Relaxed surfaces of Zr3P (P42/n)

Miller indices refer to the conventional cell with roughly a = 10.8 Å, c = 5.4 Å. A slab's termination, or an adsorbate's site, needn't be the most stable one. Unless it was free, the lattice is the bulk crystal's, which may come from another functional.

A (110) slab (16 P and 48 Zr atoms), relaxed in RPBE:
64
Lattice="5.4062 0 0 0 15.4176 0 0 0 28.7932" pbc="T T F"
Zr 4.157 3.516 7.644
Zr 1.249 11.224 7.644
Zr 2.808 6.397 7.753
Zr 2.598 14.105 7.753
P 0.115 5.841 7.925
P 5.291 13.55 7.925
Zr 0.164 0.838 8.091
Zr 5.242 8.547 8.091
P 2.877 1.285 8.534
P 2.529 8.993 8.534
Zr 1.509 3.726 9.019
Zr 3.898 11.435 9.019
Zr 1.384 6.929 10.28
Zr 4.023 14.638 10.28
Zr 4.197 5.313 10.365
Zr 1.21 13.022 10.365
Zr 4.236 2.378 10.697
Zr 1.17 10.087 10.697
Zr 1.459 0.821 10.828
Zr 3.947 8.529 10.828
Zr 1.524 4.034 12.033
Zr 3.883 11.743 12.033
P 2.882 6.438 12.495
P 2.525 14.146 12.495
P 0.195 1.909 13.117
Zr 0.135 6.869 13.131
P 5.211 9.618 13.117
Zr 5.271 14.578 13.131
Zr 2.852 1.268 13.555
Zr 4.128 4.132 13.577
Zr 2.555 8.977 13.555
Zr 1.278 11.841 13.577
Zr 1.278 3.577 15.216
Zr 2.555 6.441 15.239
Zr 4.128 11.285 15.216
Zr 2.852 14.15 15.239
Zr 5.271 0.84 15.662
P 5.211 5.8 15.677
Zr 0.135 8.549 15.662
P 0.195 13.509 15.677
P 2.525 1.271 16.299
P 2.882 8.98 16.299
Zr 3.883 3.675 16.761
Zr 1.524 11.384 16.761
Zr 3.947 6.888 17.965
Zr 1.459 14.597 17.965
Zr 1.17 5.33 18.096
Zr 4.236 13.039 18.096
Zr 1.21 2.396 18.428
Zr 4.197 10.105 18.428
Zr 4.023 0.779 18.513
Zr 1.384 8.488 18.513
Zr 3.898 3.982 19.774
Zr 1.509 11.691 19.774
P 2.529 6.424 20.259
P 2.877 14.133 20.259
Zr 5.242 6.871 20.702
Zr 0.164 14.58 20.702
P 5.291 1.868 20.868
P 0.115 9.577 20.868
Zr 2.598 1.312 21.04
Zr 2.808 9.021 21.04
Zr 1.249 4.193 21.149
Zr 4.157 11.902 21.149

A (110) slab with H added as an adsorbate (1 H, 32 P and 96 Zr atoms), relaxed in RPBE with the first 64 atoms held:
129
Lattice="10.8124 0 0 0 15.4176 0 0 0 28.7932" pbc="T T F"
Zr 4.157 3.516 6.394
Zr 9.563 3.516 6.394
Zr 1.249 11.224 6.394
Zr 6.655 11.224 6.394
Zr 2.808 6.397 6.503
Zr 8.214 6.397 6.503
Zr 2.598 14.105 6.503
Zr 8.004 14.105 6.503
P 0.115 5.841 6.675
P 5.522 5.841 6.675
P 5.291 13.55 6.675
P 10.697 13.55 6.675
Zr 0.164 0.838 6.841
Zr 5.57 0.838 6.841
Zr 5.242 8.547 6.841
Zr 10.649 8.547 6.841
P 2.877 1.285 7.284
P 8.284 1.285 7.284
P 2.529 8.993 7.284
P 7.935 8.993 7.284
Zr 1.509 3.726 7.769
Zr 6.915 3.726 7.769
Zr 3.898 11.435 7.769
Zr 9.304 11.435 7.769
Zr 1.384 6.929 9.03
Zr 6.79 6.929 9.03
Zr 4.023 14.638 9.03
Zr 9.429 14.638 9.03
Zr 4.197 5.313 9.115
Zr 9.603 5.313 9.115
Zr 1.21 13.022 9.115
Zr 6.616 13.022 9.115
Zr 4.236 2.378 9.447
Zr 9.643 2.378 9.447
Zr 1.17 10.087 9.447
Zr 6.576 10.087 9.447
Zr 1.459 0.821 9.578
Zr 6.866 0.821 9.578
Zr 3.947 8.529 9.578
Zr 9.353 8.529 9.578
Zr 1.524 4.034 10.783
Zr 6.93 4.034 10.783
Zr 3.883 11.743 10.783
Zr 9.289 11.743 10.783
P 2.882 6.438 11.245
P 8.288 6.438 11.245
P 2.525 14.146 11.245
P 7.931 14.146 11.245
P 0.195 1.909 11.867
P 5.602 1.909 11.867
Zr 0.135 6.869 11.881
Zr 5.541 6.869 11.881
P 5.211 9.618 11.867
P 10.617 9.618 11.867
Zr 5.271 14.578 11.881
Zr 10.678 14.578 11.881
Zr 2.852 1.268 12.305
Zr 8.258 1.268 12.305
Zr 4.128 4.132 12.327
Zr 9.534 4.132 12.327
Zr 2.555 8.977 12.305
Zr 7.961 8.977 12.305
Zr 1.278 11.841 12.327
Zr 6.685 11.841 12.327
Zr 1.278 3.576 13.965
Zr 6.684 3.575 13.964
Zr 2.555 6.439 13.989
Zr 7.96 6.44 13.989
Zr 4.13 11.284 13.968
Zr 9.539 11.284 13.967
Zr 2.857 14.146 13.989
Zr 8.261 14.147 13.989
Zr 5.269 0.838 14.414
Zr 10.677 0.841 14.411
P 5.21 5.798 14.427
P 10.617 5.799 14.426
Zr 0.139 8.546 14.411
Zr 5.54 8.547 14.411
P 0.198 13.51 14.427
P 5.604 13.509 14.431
P 7.93 1.269 15.05
P 2.88 8.98 15.048
P 8.288 8.977 15.047
P 2.525 1.267 15.053
Zr 3.882 3.671 15.509
Zr 9.29 3.674 15.509
Zr 1.532 11.388 15.514
Zr 6.934 11.378 15.504
Zr 3.944 6.884 16.713
Zr 9.354 6.885 16.715
Zr 1.462 14.596 16.717
Zr 6.858 14.6 16.722
Zr 1.169 5.33 16.842
Zr 6.576 5.328 16.843
Zr 9.644 13.037 16.848
Zr 4.248 13.043 16.86
Zr 1.203 2.397 17.175
Zr 6.609 2.399 17.173
Zr 4.186 10.112 17.176
Zr 9.604 10.099 17.176
Zr 4.025 0.779 17.275
Zr 9.424 0.778 17.263
Zr 1.387 8.492 17.266
Zr 6.793 8.487 17.264
Zr 3.893 3.979 18.52
Zr 9.302 3.981 18.524
Zr 1.512 11.688 18.524
Zr 6.943 11.686 18.497
P 2.525 6.42 19.008
P 7.932 6.422 19.007
P 2.868 14.129 18.988
P 8.275 14.127 18.995
Zr 5.243 6.867 19.447
Zr 10.648 6.872 19.45
Zr 0.164 14.575 19.46
P 5.289 1.862 19.595
P 10.697 1.865 19.608
P 0.113 9.577 19.616
P 5.515 9.577 19.594
Zr 5.594 14.563 19.611
Zr 2.595 1.317 19.793
Zr 8.002 1.317 19.785
Zr 2.798 9.011 19.81
Zr 8.212 9.018 19.795
Zr 1.248 4.189 19.896
Zr 6.65 4.192 19.895
Zr 9.559 11.902 19.896
Zr 4.229 11.925 19.951
H 4.929 13.444 21.156

A (110) slab with H added as an adsorbate (1 H, 32 P and 96 Zr atoms), relaxed in RPBE with the first 64 atoms held:
129
Lattice="10.8124 0 0 0 15.4176 0 0 0 28.7932" pbc="T T F"
Zr 4.157 3.516 6.394
Zr 9.563 3.516 6.394
Zr 1.249 11.224 6.394
Zr 6.655 11.224 6.394
Zr 2.808 6.397 6.503
Zr 8.214 6.397 6.503
Zr 2.598 14.105 6.503
Zr 8.004 14.105 6.503
P 0.115 5.841 6.675
P 5.522 5.841 6.675
P 5.291 13.55 6.675
P 10.697 13.55 6.675
Zr 0.164 0.838 6.841
Zr 5.57 0.838 6.841
Zr 5.242 8.547 6.841
Zr 10.649 8.547 6.841
P 2.877 1.285 7.284
P 8.284 1.285 7.284
P 2.529 8.993 7.284
P 7.935 8.993 7.284
Zr 1.509 3.726 7.769
Zr 6.915 3.726 7.769
Zr 3.898 11.435 7.769
Zr 9.304 11.435 7.769
Zr 1.384 6.929 9.03
Zr 6.79 6.929 9.03
Zr 4.023 14.638 9.03
Zr 9.429 14.638 9.03
Zr 4.197 5.313 9.115
Zr 9.603 5.313 9.115
Zr 1.21 13.022 9.115
Zr 6.616 13.022 9.115
Zr 4.236 2.378 9.447
Zr 9.643 2.378 9.447
Zr 1.17 10.087 9.447
Zr 6.576 10.087 9.447
Zr 1.459 0.821 9.578
Zr 6.866 0.821 9.578
Zr 3.947 8.529 9.578
Zr 9.353 8.529 9.578
Zr 1.524 4.034 10.783
Zr 6.93 4.034 10.783
Zr 3.883 11.743 10.783
Zr 9.289 11.743 10.783
P 2.882 6.438 11.245
P 8.288 6.438 11.245
P 2.525 14.146 11.245
P 7.931 14.146 11.245
P 0.195 1.909 11.867
P 5.602 1.909 11.867
Zr 0.135 6.869 11.881
Zr 5.541 6.869 11.881
P 5.211 9.618 11.867
P 10.617 9.618 11.867
Zr 5.271 14.578 11.881
Zr 10.678 14.578 11.881
Zr 2.852 1.268 12.305
Zr 8.258 1.268 12.305
Zr 4.128 4.132 12.327
Zr 9.534 4.132 12.327
Zr 2.555 8.977 12.305
Zr 7.961 8.977 12.305
Zr 1.278 11.841 12.327
Zr 6.685 11.841 12.327
Zr 1.28 3.576 13.964
Zr 6.68 3.575 13.97
Zr 2.554 6.44 13.992
Zr 7.956 6.439 13.99
Zr 4.127 11.286 13.965
Zr 9.535 11.284 13.966
Zr 8.26 14.148 13.989
Zr 2.853 14.151 13.989
Zr 5.273 0.84 14.415
Zr 10.683 0.838 14.408
P 5.209 5.799 14.432
P 10.615 5.8 14.424
Zr 0.134 8.546 14.412
Zr 5.538 8.547 14.412
P 0.198 13.509 14.427
P 5.604 13.509 14.427
P 2.879 8.979 15.05
P 8.285 8.98 15.047
P 2.533 1.272 15.05
P 7.931 1.271 15.052
Zr 3.881 3.678 15.518
Zr 9.287 3.673 15.503
Zr 1.523 11.383 15.509
Zr 6.93 11.382 15.507
Zr 3.942 6.885 16.723
Zr 9.344 6.888 16.713
Zr 1.467 14.6 16.714
Zr 6.866 14.597 16.717
Zr 1.163 5.326 16.839
Zr 4.239 13.041 16.844
Zr 9.645 13.035 16.843
Zr 6.562 5.326 16.859
Zr 1.22 2.393 17.173
Zr 6.64 2.401 17.205
Zr 4.196 10.105 17.177
Zr 9.601 10.102 17.179
Zr 4.032 0.794 17.276
Zr 9.437 0.772 17.253
Zr 1.381 8.486 17.263
Zr 6.787 8.488 17.26
Zr 9.331 3.971 18.476
Zr 1.512 11.685 18.524
Zr 6.915 11.697 18.517
Zr 3.898 4.006 18.606
P 2.485 6.435 18.997
P 7.919 6.422 19.011
P 2.882 14.138 19.003
P 8.29 14.124 19
Zr 0.17 14.572 19.447
Zr 5.207 6.89 19.471
Zr 10.623 6.872 19.455
Zr 5.571 14.571 19.463
P 5.315 1.866 19.644
P 10.705 1.853 19.598
P 0.109 9.572 19.615
P 5.517 9.59 19.608
Zr 2.599 1.324 19.795
Zr 8.039 1.284 19.803
Zr 2.799 9.03 19.793
Zr 8.201 9.025 19.792
Zr 1.21 4.189 19.905
Zr 6.718 4.175 19.928
Zr 4.154 11.913 19.897
Zr 9.56 11.902 19.896
H 4.856 4.981 20.26
